Relaxed point defects in In8Al8S9Se7 (P-1)

Each is one defect in a periodic cell, named by the atoms that it adds and removes. Nearby atoms may have rearranged, and its site needn't be the most stable one. Unless it was free, the lattice is the bulk crystal's, which may come from another functional.

Se in place of one Al atom (Al31In32S36Se29, charge +3), loosely relaxed in r2SCAN+rVV10:
128
Lattice="-0.1579 14.8013 -0.0873 -1.7161 1.5521 15.3973 14.6124 7.4028 -0.0983" pbc="T T T"
Se 1.505 2.962 0.355
Se 1.446 13.624 0.351
Se 1.412 10.067 0.691
Se 1.823 6.421 0.903
Se 9.117 10.188 0.964
Se 9.174 13.942 1.045
Se 8.958 17.607 0.95
Se 9.366 6.514 1.081
In 5.925 10.056 1.573
In 5.85 17.557 1.599
In 5.086 6.477 1.683
In 12.359 21.383 1.69
In 12.756 10.149 1.829
In 5.451 13.865 1.773
In 12.782 17.573 1.755
In 12.385 13.992 1.855
Al 1.648 11.963 2.113
Al 1.763 4.443 2.273
Al 1.627 8.33 2.293
Al 9.176 8.387 2.52
Al 9.136 12.04 2.459
Al 9.035 15.81 2.504
Al 9.052 19.454 2.452
Se 1.851 15.892 2.751
S 3.514 12.085 3.379
S 3.638 4.465 3.539
S -0.029 4.475 3.641
S 3.509 8.346 3.559
S -0.109 12.005 3.56
S -0.125 8.286 3.719
S 7.256 12.041 3.686
S 7.343 4.646 3.79
S 7.298 8.287 3.766
S 10.965 12.056 3.77
S 7.199 15.727 3.829
S 10.865 15.739 3.83
S 10.876 19.476 3.777
S 10.988 8.346 3.891
S 0.1 0.8 3.995
S 3.619 15.57 4.08
Al 3.589 10.278 4.74
Al 0.014 10.205 4.921
Al 7.278 10.182 4.983
Al 7.229 17.636 5.047
Al 0.113 2.795 5.128
Al 3.715 2.846 5.113
Al 10.914 10.243 5.109
Al 10.854 17.632 5.061
In 1.835 7.016 5.683
In 5.463 6.041 5.785
In 9.074 14.293 5.831
In 12.819 20.791 5.832
In 9.087 6.881 5.864
In 5.512 13.314 5.916
In 1.695 14.097 5.943
In 12.97 13.422 5.992
S 5.367 10.389 6.137
S 5.388 17.934 6.302
Se 1.864 10.134 6.399
Se 12.824 17.779 6.391
Se 12.847 10.379 6.496
Se 9.056 10.146 6.599
Se 9.052 17.498 6.616
Se 1.913 2.731 6.663
Se 3.694 13.714 8.639
Se 3.779 6.308 8.654
Se 11.038 21.022 8.706
S 7.416 5.938 8.808
S 7.331 13.449 8.777
Se 11.121 13.767 8.762
Se 0.034 6.006 8.948
Se -0.039 13.385 8.922
In 7.039 10.398 9.202
In 6.966 17.743 9.161
In 3.785 9.358 9.339
In 11.071 9.375 9.318
In 0.139 10.351 9.34
In 11.018 16.882 9.301
In 3.689 16.834 9.379
In 0.118 2.948 9.48
Al 9.067 20.89 10.049
Al 5.628 6.196 10.15
Al 9.153 13.548 10.099
Al 5.549 13.641 10.136
Al 2.014 6.175 10.262
Al 1.929 13.567 10.254
Al 12.855 13.557 10.392
Al 12.767 20.97 10.352
S 9.17 8.034 11.281
S 9.145 11.622 11.256
S 9.178 15.474 11.288
S 9.154 18.986 11.251
S 1.988 8.087 11.435
S 5.661 8.081 11.404
S 1.911 15.48 11.411
S 5.587 15.491 11.43
S 5.533 19.198 11.435
S 1.975 4.33 11.512
S 1.894 11.723 11.51
S 5.61 11.818 11.471
S 12.878 11.771 11.819
S 12.771 22.752 11.772
S 12.929 19.282 11.941
S 12.991 15.232 11.992
Al 3.826 7.999 12.72
Al 10.794 11.641 12.727
Al 3.755 11.77 12.74
Al 3.733 15.407 12.727
Al 10.788 19.057 12.745
Al 3.818 4.356 12.777
Al 10.828 8.006 12.758
Al 10.823 15.401 12.781
In 7.485 9.862 13.45
In 7.481 17.298 13.385
In 6.908 13.649 13.535
In 0.503 17.242 13.51
In 6.976 6.244 13.581
In 0.631 9.846 13.578
In -1.274 6.042 13.994
In -1.346 13.664 13.964
Se 10.636 9.834 14.228
Se 3.78 9.876 14.182
Se 10.666 17.24 14.237
Se 3.637 17.293 14.167
Se 10.574 20.95 14.247
Se 3.972 6.205 14.283
Se 10.652 13.521 14.292
Se 3.894 13.601 14.273

Se in place of one Al atom (Al31In32S36Se29, charge +1), relaxed in r2SCAN+rVV10:
128
Lattice="-0.1579 14.8013 -0.0873 -1.7161 1.5521 15.3973 14.6124 7.4028 -0.0983" pbc="T T T"
Se 1.564 13.53 0.284
Se 1.419 9.904 0.686
Se 1.357 2.721 0.878
Se 8.986 17.63 0.914
Se 9.148 10.214 0.965
Se 9.289 13.954 1.02
Se 2.027 6.305 1.081
Se 9.327 6.552 1.084
In 5.822 10.152 1.607
In 5.881 17.59 1.586
In 5.104 6.498 1.709
In 12.87 10.255 1.735
In 12.337 13.889 1.685
In 12.866 17.446 1.724
In 12.313 21.408 1.758
Al 1.664 11.848 2.032
In 5.016 14.181 2.069
Al 1.721 8.257 2.382
Al 9.072 19.469 2.433
Al 1.846 4.416 2.53
Al 9.145 8.427 2.532
Al 9.112 12.065 2.453
Al 9.094 15.832 2.467
Se 1.643 16.072 2.702
S 3.536 11.95 3.267
S -0.097 11.97 3.455
S 7.183 12.07 3.592
S 3.765 4.239 3.693
S 3.587 8.341 3.655
S 7.23 15.776 3.742
S 10.895 19.5 3.739
S 0.023 4.56 3.839
S 7.366 4.651 3.776
S -0.071 8.278 3.756
S 7.282 8.345 3.797
S 10.907 12.113 3.817
S 10.897 15.754 3.821
S -0.114 0.885 3.888
S 10.948 8.366 3.905
S 3.819 15.181 4.494
Al 3.636 10.297 4.804
Al 0.032 10.233 4.901
Al 7.246 10.269 4.976
Al 7.256 17.643 5.03
Al 10.887 17.661 5.027
Al 10.896 10.271 5.106
Al 3.636 17.331 5.111
Al 0.076 2.767 5.186
In 5.361 5.929 5.725
In 1.866 7.066 5.772
In 9.049 14.308 5.819
In 9.026 6.94 5.854
In 12.911 13.484 5.85
In 1.666 14.176 5.891
In 12.917 20.847 5.93
In 5.78 13.646 6.022
S 5.386 10.501 6.185
Se 1.864 10.183 6.407
Se 12.848 17.814 6.369
S 5.457 17.889 6.36
Se 12.8 10.405 6.532
Se 9.027 10.228 6.586
Se 9.076 17.51 6.57
Se 1.906 2.535 6.681
Se 3.8 6.296 8.634
Se 10.941 13.712 8.597
Se 3.65 13.694 8.664
Se 10.989 21.034 8.732
Se 0.031 5.963 8.776
S 7.421 5.952 8.853
Se -0.082 13.422 8.93
S 7.271 13.405 8.875
In 7.027 17.749 9.13
In 7.027 10.44 9.215
In 3.805 9.358 9.311
In 10.93 9.527 9.333
In 0.117 10.355 9.347
In 10.997 16.79 9.334
In 3.666 16.817 9.41
In 0.037 2.895 9.457
Al 9.116 13.538 10.141
Al 12.766 13.569 10.136
Al 9.054 20.906 10.111
Al 1.965 6.153 10.155
Al 5.619 6.189 10.172
Al 5.473 13.605 10.203
Al 1.875 13.57 10.275
Al 12.725 20.992 10.343
S 1.946 8.066 11.335
S 9.149 11.642 11.341
S 9.151 15.441 11.338
S 9.123 19.017 11.333
S 1.975 4.304 11.41
S 9.149 8.036 11.37
S 5.623 8.077 11.421
S 12.828 11.722 11.442
S 12.853 15.421 11.432
S 5.527 19.187 11.445
S 5.524 11.773 11.516
S 1.851 15.472 11.46
S 5.519 15.472 11.467
S 1.811 11.736 11.552
S 12.772 22.772 11.77
S 12.916 19.297 11.923
Al 3.786 4.347 12.731
Al 3.753 7.992 12.679
Al 10.942 11.714 12.681
Al 10.96 15.356 12.673
Al 10.847 8.024 12.799
Al 3.668 11.762 12.792
Al 3.674 15.392 12.776
Al 10.794 19.07 12.777
In 7.554 17.214 13.36
In 7.603 9.933 13.501
In 0.627 2.575 13.624
In -0.481 6.1 13.609
In 6.918 6.277 13.597
In 0.499 9.615 13.573
In 6.882 13.619 13.575
In -1.291 13.683 13.884
Se 3.843 6.196 14.237
Se 3.614 9.828 14.183
Se 10.735 9.899 14.21
Se 11.084 13.542 14.206
Se 10.747 17.187 14.173
Se 3.549 17.319 14.157
Se 3.853 13.587 14.32
Se 10.651 20.964 14.29

Se in place of one Al atom (Al31In32S36Se29, charge +4, atomic moments summing to 0.6 μB), loosely relaxed in r2SCAN+rVV10:
128
Lattice="-0.1579 14.8013 -0.0873 -1.7161 1.5521 15.3973 14.6124 7.4028 -0.0983" pbc="T T T"
Se 1.592 2.886 0.166
Se 1.488 13.637 0.232
Se 1.493 10.096 0.57
Se 1.746 6.307 0.761
Se 9.145 10.204 0.996
Se 8.954 17.611 0.977
Se 9.346 6.523 1.089
Se 9.068 13.946 1.081
In 5.878 10.078 1.576
In 12.537 6.645 1.741
In 5.835 17.576 1.723
In 12.602 17.621 1.743
In 5.339 6.521 1.785
In 12.559 10.177 1.81
In 5.614 13.883 1.839
In 12.462 13.99 1.895
Al 1.717 11.958 2.047
Al 1.588 8.284 2.121
Al 1.826 4.323 2.194
Al 9.18 8.39 2.542
Al 9.127 12.049 2.5
Al 9.023 15.816 2.541
Al 9.056 19.466 2.465
Se 1.865 15.968 2.715
S 3.579 12.031 3.307
S 3.472 8.294 3.401
S -0.072 12.012 3.446
S 0.008 4.433 3.522
S 3.678 4.462 3.48
S -0.124 8.278 3.593
S 7.354 4.663 3.822
S 7.306 8.273 3.787
S 7.265 12.048 3.754
S 10.97 12.068 3.796
S 10.866 15.743 3.84
S 10.898 19.48 3.768
S 0.129 0.789 3.947
S 10.996 8.347 3.909
S 7.203 15.746 3.9
S 3.629 15.586 4.027
Al 3.583 10.198 4.641
Al 0.025 10.201 4.8
Al 7.278 10.163 5.01
Al 0.109 2.798 5.054
Al 3.733 2.857 5.077
Al 10.905 10.247 5.127
Al 10.859 17.64 5.063
Al 7.239 17.665 5.099
In 1.791 6.953 5.537
In 12.938 20.764 5.778
In 5.42 6.057 5.896
In 9.116 6.847 5.889
In 5.295 13.211 5.899
In 9.037 14.268 5.883
In 1.702 14.294 6.015
S 5.323 10.304 6.097
In 12.979 13.427 6.056
Se 1.858 10.064 6.283
Se 12.873 17.783 6.326
S 5.37 17.957 6.32
Se 12.875 10.403 6.466
Se 1.91 2.724 6.604
Se 9.057 10.136 6.631
Se 9.076 17.548 6.648
Se 3.732 6.207 8.731
Se 3.641 13.802 8.736
Se 11.017 21.056 8.68
S 7.382 5.931 8.833
S 7.287 13.476 8.794
Se 11.1 13.754 8.751
Se -0.036 13.447 8.941
Se 0.029 5.943 8.963
In 6.989 10.424 9.231
In 6.997 17.734 9.167
In 3.713 9.244 9.337
In 11.048 9.401 9.312
In 0.29 10.403 9.253
In 11.082 16.88 9.268
In 3.632 16.924 9.424
In 0.02 2.892 9.492
Al 9.059 20.909 10.044
Al 9.126 13.557 10.096
Al 5.607 6.162 10.201
Al 5.524 13.675 10.18
Al 1.959 6.106 10.338
Al 1.876 13.617 10.34
Al 12.739 20.997 10.33
Al 12.832 13.527 10.38
S 9.134 18.997 11.239
S 9.177 8.057 11.273
S 9.142 11.647 11.278
S 9.173 15.494 11.267
S 5.626 8.077 11.405
S 1.964 8.026 11.492
S 5.59 11.832 11.489
S 5.554 15.53 11.48
S 5.509 19.16 11.487
S 1.863 11.765 11.582
S 1.84 15.506 11.565
S 1.914 4.287 11.653
S 12.893 11.771 11.819
S 12.79 22.764 11.774
S 12.974 15.252 11.928
S 12.905 19.274 11.879
Al 10.844 8.023 12.747
Al 10.82 11.656 12.727
Al 10.779 19.067 12.719
Al 3.809 4.4 12.823
Al 3.819 7.987 12.759
Al 3.749 11.771 12.774
Al 3.727 15.37 12.773
Al 10.821 15.412 12.755
In 7.564 17.256 13.42
In 0.615 9.838 13.513
In 7.509 9.869 13.454
In 6.99 6.245 13.62
In 6.928 13.63 13.566
In 0.804 17.207 13.772
In -1.319 13.618 13.9
In -1.228 6.154 13.987
Se 10.624 9.843 14.224
Se 3.731 9.873 14.203
Se 3.558 17.291 14.236
Se 10.667 17.251 14.219
Se 10.611 20.959 14.236
Se 4.002 6.211 14.345
Se 10.703 13.544 14.291
Se 3.92 13.592 14.328

Se in place of one Al atom (Al31In32S36Se29, charge +2, atomic moments summing to 0.6 μB), loosely relaxed in r2SCAN+rVV10:
128
Lattice="-0.1579 14.8013 -0.0873 -1.7161 1.5521 15.3973 14.6124 7.4028 -0.0983" pbc="T T T"
Se 1.558 13.564 0.33
Se 1.354 2.865 0.557
Se 1.47 9.999 0.702
Se 8.945 17.613 0.942
Se 2 6.374 1.011
Se 9.08 10.197 0.98
Se 9.209 13.938 1.03
Se 9.365 6.533 1.081
In 5.897 10.059 1.585
In 5.834 17.566 1.617
In 5.084 6.509 1.698
In 13.087 10.151 1.672
In 12.825 17.506 1.739
In 12.481 6.65 1.805
In 5.28 13.911 1.831
In 12.355 13.897 1.803
Al 1.677 11.907 2.099
Al 1.707 8.306 2.349
Al 1.829 4.4 2.363
Al 9.054 19.462 2.441
Al 9.168 8.4 2.532
Al 9.117 12.052 2.466
Al 9.041 15.806 2.485
Se 1.895 15.917 2.83
S 3.525 12.068 3.386
S -0.102 11.99 3.507
S 3.708 4.393 3.62
S 3.569 8.362 3.642
S 0.018 4.498 3.71
S -0.08 8.286 3.73
S 7.216 12.041 3.663
S 10.889 19.473 3.742
S 7.343 4.641 3.777
S 7.298 8.307 3.796
S 10.914 12.107 3.815
S 7.19 15.742 3.792
S 10.862 15.74 3.821
S 10.967 8.345 3.907
S 0.104 0.807 3.993
S 3.643 15.479 4.207
Al 3.616 10.304 4.799
Al 0.028 10.221 4.905
Al 7.27 10.21 4.996
Al 7.232 17.635 5.036
Al 10.867 17.637 5.037
Al 10.921 10.259 5.09
Al 0.117 2.787 5.158
Al 3.745 2.776 5.186
In 1.842 7.028 5.72
In 5.471 6.009 5.789
In 9.049 14.3 5.801
In 9.078 6.919 5.862
In 12.824 20.784 5.867
In 5.614 13.371 5.994
In 12.946 13.434 5.953
In 1.662 14.15 6.008
S 5.387 10.447 6.194
Se 1.857 10.18 6.414
Se 12.834 17.789 6.373
S 5.426 17.911 6.354
Se 12.836 10.386 6.5
Se 9.062 10.171 6.593
Se 9.057 17.511 6.579
Se 1.912 2.688 6.704
Se 3.777 6.286 8.645
Se 3.653 13.688 8.649
Se 11.014 13.704 8.641
Se 11.008 21.038 8.71
S 7.409 5.949 8.833
S 7.266 13.405 8.79
Se 0.026 5.982 8.853
Se -0.068 13.392 8.921
In 7.039 10.382 9.231
In 7.03 17.731 9.157
In 3.779 9.337 9.332
In 11.014 9.425 9.302
In 0.129 10.336 9.333
In 11.029 16.787 9.318
In 3.664 16.842 9.413
In 0.036 2.941 9.526
Al 9.109 13.544 10.083
Al 9.053 20.906 10.08
Al 1.975 6.154 10.214
Al 5.612 6.178 10.164
Al 5.493 13.612 10.16
Al 12.795 13.608 10.244
Al 1.891 13.553 10.27
Al 12.74 20.985 10.345
S 9.166 8.047 11.315
S 9.144 11.651 11.287
S 9.104 15.46 11.27
S 9.131 19.019 11.298
S 1.962 8.069 11.388
S 5.632 8.064 11.416
S 1.865 15.464 11.434
S 5.535 15.468 11.44
S 5.516 19.178 11.442
S 1.965 4.312 11.476
S 1.837 11.718 11.541
S 5.556 11.786 11.486
S 12.83 15.466 11.536
S 12.894 11.826 11.663
S 12.784 22.77 11.763
S 12.92 19.3 11.932
Al 3.782 7.983 12.708
Al 10.877 11.713 12.683
Al 3.687 15.386 12.747
Al 10.862 15.419 12.657
Al 3.795 4.344 12.764
Al 10.849 8.026 12.765
Al 3.701 11.753 12.765
Al 10.787 19.083 12.764
In 7.498 17.258 13.38
In 0.509 9.67 13.539
In 7.538 9.91 13.469
In 6.904 13.636 13.542
In 6.941 6.253 13.592
In 0.621 2.52 13.661
In -0.929 6.133 13.913
In -1.285 13.686 13.923
Se 3.7 9.844 14.183
Se 10.69 9.892 14.189
Se 10.867 13.583 14.213
Se 10.684 17.219 14.185
Se 3.597 17.291 14.165
Se 3.903 6.191 14.273
Se 3.881 13.585 14.298
Se 10.643 20.982 14.275

Se in place of one In atom (Al32In31S36Se29, charge +3), loosely relaxed in r2SCAN+rVV10:
128
Lattice="-0.1579 14.8013 -0.0873 -1.7161 1.5521 15.3973 14.6124 7.4028 -0.0983" pbc="T T T"
Se 9.02 10.07 0.849
Se 8.956 17.457 0.872
Se 1.878 2.72 1.029
Se 9.32 6.363 0.992
Se 9.415 13.811 0.955
Se 1.824 13.686 1.135
Se 1.998 6.503 1.387
In 5.075 13.837 1.523
In 5.925 17.486 1.505
In 12.402 21.051 1.496
In 6.011 10.067 1.571
In 12.986 10.263 1.621
In 5.135 6.333 1.665
In 12.54 14.403 1.692
Se 1.218 9.998 1.873
Al 9.131 8.259 2.408
Al 9.226 11.907 2.369
Al 9.069 15.646 2.419
Al 1.689 15.692 2.406
Al 9.093 19.3 2.374
Al 1.905 4.474 2.649
Se 13.594 17.784 2.615
Al 1.892 12.107 2.901
Al 1.819 7.989 3.209
S 11.091 11.832 3.603
S 7.332 11.925 3.587
S 7.139 15.585 3.596
S 7.356 4.468 3.692
S 7.244 8.24 3.685
S 10.961 8.169 3.711
S 10.941 19.258 3.652
S -0.007 0.875 3.832
S 3.912 11.805 3.756
S 0.024 4.549 3.869
S 3.418 15.406 3.923
S 10.821 15.532 3.858
S 3.728 4.437 3.953
S 3.67 8.027 4.518
S 0.449 12.523 4.615
S 0.201 7.872 4.792
Al 7.347 10.123 4.948
Al 7.201 17.42 4.91
Al 10.972 10.038 4.95
Al 10.841 17.47 5.006
Al 0.015 2.739 5.124
Al -0.131 10.199 5.107
Al 3.623 17.38 5.068
Al 3.797 10.171 5.271
In 1.487 14.635 5.551
In 5.787 5.826 5.818
In 9.025 6.935 5.802
In 12.522 13.269 5.817
In 5.734 13.371 5.827
In 8.933 14.271 5.84
In 12.291 20.889 5.766
S 5.449 17.517 6.317
S 5.672 10.37 6.44
Se 9.153 9.979 6.485
Se 12.791 10.141 6.486
Se 8.979 17.339 6.485
Se 12.667 17.801 6.501
Se 1.864 2.281 6.687
In 1.968 7.658 6.699
Se 1.871 10.31 6.794
Se 3.535 6.136 8.392
Se -0.032 6.275 8.549
Se 3.612 13.7 8.455
Se 10.749 21.193 8.534
Se -0.118 13.521 8.562
Se 10.817 13.8 8.561
S 7.312 6.101 8.771
S 7.25 13.417 8.797
In 10.89 9.513 9.337
In 7.33 10.394 9.29
In 10.733 16.965 9.326
In 7.11 17.804 9.277
In 3.692 16.919 9.35
In 3.785 10.097 9.522
In -0.291 10.255 9.469
In -0.157 2.653 9.658
Al 5.474 6.358 9.999
Al 1.781 13.615 9.994
Al 5.414 13.639 10.048
Al 12.685 13.767 10.002
Al 12.633 21.079 9.974
Al 1.78 6.228 10.089
Al 9.038 13.619 10.139
Al 9.09 6.231 10.156
S 5.245 19.294 11.181
S 1.853 8.136 11.269
S 5.513 8.156 11.321
S 1.815 11.748 11.273
S 12.863 11.945 11.343
S 1.768 15.479 11.259
S 5.454 15.498 11.325
S 8.963 19.182 11.341
S 12.698 19.243 11.301
S 12.77 22.883 11.334
S 1.752 4.398 11.369
S 9.171 8.108 11.396
S 5.445 11.825 11.415
S 9.111 11.788 11.436
S 9.045 15.493 11.385
S 12.763 15.575 11.35
Al 3.609 4.443 12.631
Al 3.664 8.039 12.609
Al 11 11.835 12.644
Al 3.591 15.42 12.594
Al 10.831 19.217 12.595
Al 11.034 8.041 12.675
Al 3.58 11.83 12.687
Al 10.906 15.469 12.663
In 6.891 6.238 13.436
In 0.425 9.79 13.444
In 6.952 13.673 13.444
In -0.477 6.338 13.527
In 7.783 9.848 13.487
In -0.566 13.521 13.479
In 7.637 17.321 13.481
In 0.52 2.447 13.641
Se 3.419 17.343 13.99
Se 3.464 9.903 14.083
Se 10.912 9.944 14.09
Se 10.73 17.364 14.081
Se 11.027 21.034 14.121
Se 3.771 6.249 14.173
Se 3.673 13.659 14.19
Se 11.124 13.653 14.193

Se in place of one In atom (Al32In31S36Se29, charge +1), loosely relaxed in r2SCAN+rVV10:
128
Lattice="-0.1579 14.8013 -0.0873 -1.7161 1.5521 15.3973 14.6124 7.4028 -0.0983" pbc="T T T"
Se 1.816 2.704 0.988
Se 2.065 6.457 1.044
Se 1.706 10.117 0.976
Se 8.997 10.156 0.953
Se 1.906 13.83 1.037
Se 9.097 13.905 1.045
Se 9.191 6.454 1.067
Se 8.188 17.577 1.094
In 5.199 6.721 1.469
In 13.304 10.237 1.641
In 12.238 14.008 1.597
In 13.263 17.5 1.566
In 12.307 21.388 1.61
In 5.829 10.18 1.684
In 5.054 13.97 1.742
Se 6.108 3.558 2.319
Al 9.028 19.418 2.429
Al 2.005 4.556 2.455
Al 1.834 8.309 2.524
Al 9.092 8.361 2.504
Al 1.814 11.957 2.494
Al 9.101 11.982 2.476
Al 1.729 15.712 2.472
Al 8.807 15.691 2.576
S 10.864 19.374 3.64
S 3.932 4.497 3.704
S -0.081 11.958 3.71
S 7.247 11.955 3.75
S 10.967 11.998 3.727
S 10.76 15.718 3.687
S 0.009 0.894 3.813
S 0.172 4.609 3.765
S -0.051 8.248 3.777
S 10.912 8.226 3.835
S 7.229 8.257 3.771
S 3.655 11.963 3.774
S 3.542 15.599 3.813
S 3.64 8.221 3.868
S 7.349 4.521 3.956
S 7.117 15.489 4.016
Al 0.018 10.129 5.029
Al 7.283 10.116 5.047
Al 10.949 10.151 5.008
Al 3.631 17.492 5.008
Al 10.831 17.557 4.972
Al 0.138 2.768 5.069
Al 3.661 10.124 5.066
Al 7.203 17.372 5.202
In 9.027 6.988 5.846
In 12.81 13.398 5.816
In 1.693 14.322 5.821
In 12.797 20.795 5.8
In 1.74 6.941 5.878
In 5.455 13.295 5.915
In 9.118 14.177 5.853
In 5.457 6.071 6.082
S 5.484 10.259 6.38
Se 12.857 10.353 6.412
S 5.373 17.74 6.404
Se 12.745 17.691 6.371
Se 1.952 2.681 6.603
Se 1.82 10.028 6.591
Se 9.125 9.97 6.567
Se 9.086 17.457 6.609
Se 10.814 21.125 8.514
Se 10.924 13.67 8.631
Se 3.638 13.755 8.632
Se 3.714 6.318 8.688
Se -0.096 13.458 8.726
Se -0.011 6.002 8.776
S 7.26 13.42 8.831
S 7.315 5.99 8.862
In 7.16 10.396 9.328
In 10.994 16.841 9.346
In 7.07 17.781 9.287
In 3.733 9.481 9.388
In 11.017 9.493 9.414
In -0.122 10.344 9.371
In 3.636 16.878 9.369
In -0.008 2.904 9.472
Al 9.081 13.562 10.14
Al 9 20.967 10.054
Al 12.625 21.018 10.067
Al 1.872 6.178 10.208
Al 5.537 6.21 10.215
Al 1.804 13.608 10.155
Al 5.462 13.641 10.162
Al 12.743 13.577 10.156
S 9.056 19.098 11.31
S 9.174 8.043 11.391
S 1.884 8.101 11.376
S 1.791 11.743 11.4
S 9.126 11.709 11.416
S 12.832 15.448 11.418
S 1.806 15.497 11.38
S 9.12 15.463 11.357
S 12.746 19.185 11.383
S 12.707 22.867 11.36
S 1.867 4.343 11.496
S 5.593 8.077 11.481
S 12.846 11.748 11.475
S 5.516 11.808 11.482
S 5.495 15.502 11.453
S 5.417 19.186 11.46
Al 10.875 19.156 12.632
Al 3.698 8.002 12.714
Al 11.001 7.979 12.72
Al 10.964 11.746 12.712
Al 3.62 11.81 12.691
Al 3.62 15.445 12.729
Al 10.957 15.381 12.673
Al 3.695 4.378 12.799
In 7.628 17.276 13.29
In 7.725 9.893 13.438
In 6.931 6.208 13.544
In 0.399 9.875 13.484
In -0.5 13.624 13.507
In 0.517 2.414 13.619
In -0.372 6.207 13.569
In 6.843 13.627 13.552
Se 3.511 9.913 14.114
Se 10.772 17.279 14.086
Se 10.819 9.864 14.162
Se 3.73 13.613 14.241
Se 11.075 13.583 14.225
Se 3.44 17.319 14.188
Se 10.97 20.972 14.173
Se 3.82 6.231 14.284

Al in place of one S atom (Al33In32S35Se28, charge +1), relaxed in r2SCAN+rVV10:
128
Lattice="-0.1579 14.8013 -0.0873 -1.7161 1.5521 15.3973 14.6124 7.4028 -0.0983" pbc="T T T"
Se 1.366 2.746 0.946
Se 1.506 10.19 0.919
Se 1.903 13.89 0.933
Se 8.965 17.529 0.942
Se 1.691 6.571 0.963
Se 9.354 6.484 1.059
Se 9.443 10.202 1.058
Se 9.571 13.861 1.151
In 13.038 9.958 1.275
In 5.861 17.465 1.541
In 6.181 10.266 1.598
In 4.985 13.92 1.61
In 13.071 17.539 1.608
In 12.748 14.236 1.668
In 4.756 6.154 1.777
In 12.277 21.199 1.797
Al 1.203 4.697 2.378
Al 1.715 12.025 2.412
Al 1.633 15.758 2.396
Al 8.99 19.409 2.418
Al 9.213 8.344 2.53
Al 1.735 8.419 2.477
Al 9.129 15.751 2.535
Al 9.501 12.004 2.615
Al 13.518 11.682 3.575
S 3.511 15.889 3.625
S 7.21 4.631 3.655
S 7.262 8.342 3.655
S 3.667 8.471 3.673
S -0.134 11.903 3.71
S 7.555 12.035 3.749
S 3.579 12.191 3.67
S 7.164 15.719 3.678
S 3.003 4.805 3.788
S -0.052 15.243 3.789
S 10.777 19.457 3.78
S 0.046 8.201 3.955
S 10.945 8.189 3.961
S 10.875 15.688 3.956
S 11.245 11.976 4.174
Al 3.696 10.352 4.938
Al 7.09 17.617 4.911
Al 3.487 2.942 4.963
Al 7.364 10.161 4.985
Al -0.251 2.285 5.106
Al -0.014 10.141 5.109
Al 10.799 17.622 5.082
Al 11.004 9.993 5.321
In 1.969 14.095 5.642
In 9.002 6.838 5.85
In 2.241 7.321 5.809
In 5.79 13.44 5.92
In 9.013 14.468 5.907
In 12.728 20.886 5.858
In 5.706 6.036 6.003
In 0.195 5.165 6.11
S 5.207 17.942 6.132
S 5.516 10.458 6.236
Se 1.915 10.187 6.544
Se 8.87 17.568 6.522
Se 12.731 17.728 6.481
Se 1.704 2.699 6.563
Se 9.038 9.932 6.66
Se 12.78 9.531 6.806
Se 10.858 13.649 8.544
Se 3.671 13.728 8.634
Se 10.751 21.124 8.561
Se 3.739 6.339 8.709
Se -0.085 13.493 8.696
Se -0.014 6.218 8.759
S 7.296 6.021 8.938
S 7.222 13.377 8.877
In 7.107 10.401 9.328
In 3.698 16.824 9.271
In 10.86 16.821 9.316
In 7.04 17.822 9.333
In 10.854 9.498 9.421
In -0.089 10.342 9.372
In 3.763 9.508 9.472
In 0.038 2.699 9.62
Al 12.624 21.024 10.027
Al 9.083 13.546 10.131
Al 1.815 13.608 10.125
Al 12.667 13.585 10.067
Al 8.974 20.964 10.139
Al 1.891 6.228 10.2
Al 5.439 13.613 10.218
Al 5.517 6.239 10.288
S 1.799 15.517 11.326
S 12.736 19.174 11.318
S 12.697 22.877 11.332
S 1.891 8.127 11.418
S 1.806 11.762 11.403
S 12.81 11.766 11.393
S 9.087 15.42 11.391
S 12.777 15.444 11.352
S 5.49 15.511 11.445
S 9.011 19.1 11.398
S 1.84 4.39 11.479
S 9.141 8.011 11.528
S 5.563 8.116 11.549
S 9.085 11.731 11.464
S 5.417 19.199 11.504
S 5.503 11.805 11.572
Al 10.898 19.157 12.617
Al 10.965 11.773 12.683
Al 3.605 15.446 12.681
Al 10.947 15.37 12.666
Al 3.668 4.412 12.778
Al 11.031 7.957 12.752
Al 3.68 8.05 12.8
Al 3.593 11.795 12.763
In -0.325 6.211 13.44
In -0.439 13.59 13.432
In 0.357 9.905 13.508
In 7.651 9.911 13.47
In 7.702 17.231 13.511
In 0.442 2.444 13.611
In 6.997 6.211 13.623
In 6.88 13.698 13.583
Se 3.369 17.321 14.124
Se 10.806 17.277 14.067
Se 3.453 9.933 14.243
Se 10.859 9.9 14.16
Se 11.11 13.575 14.241
Se 3.675 13.66 14.241
Se 11.077 20.953 14.184
Se 3.77 6.226 14.314
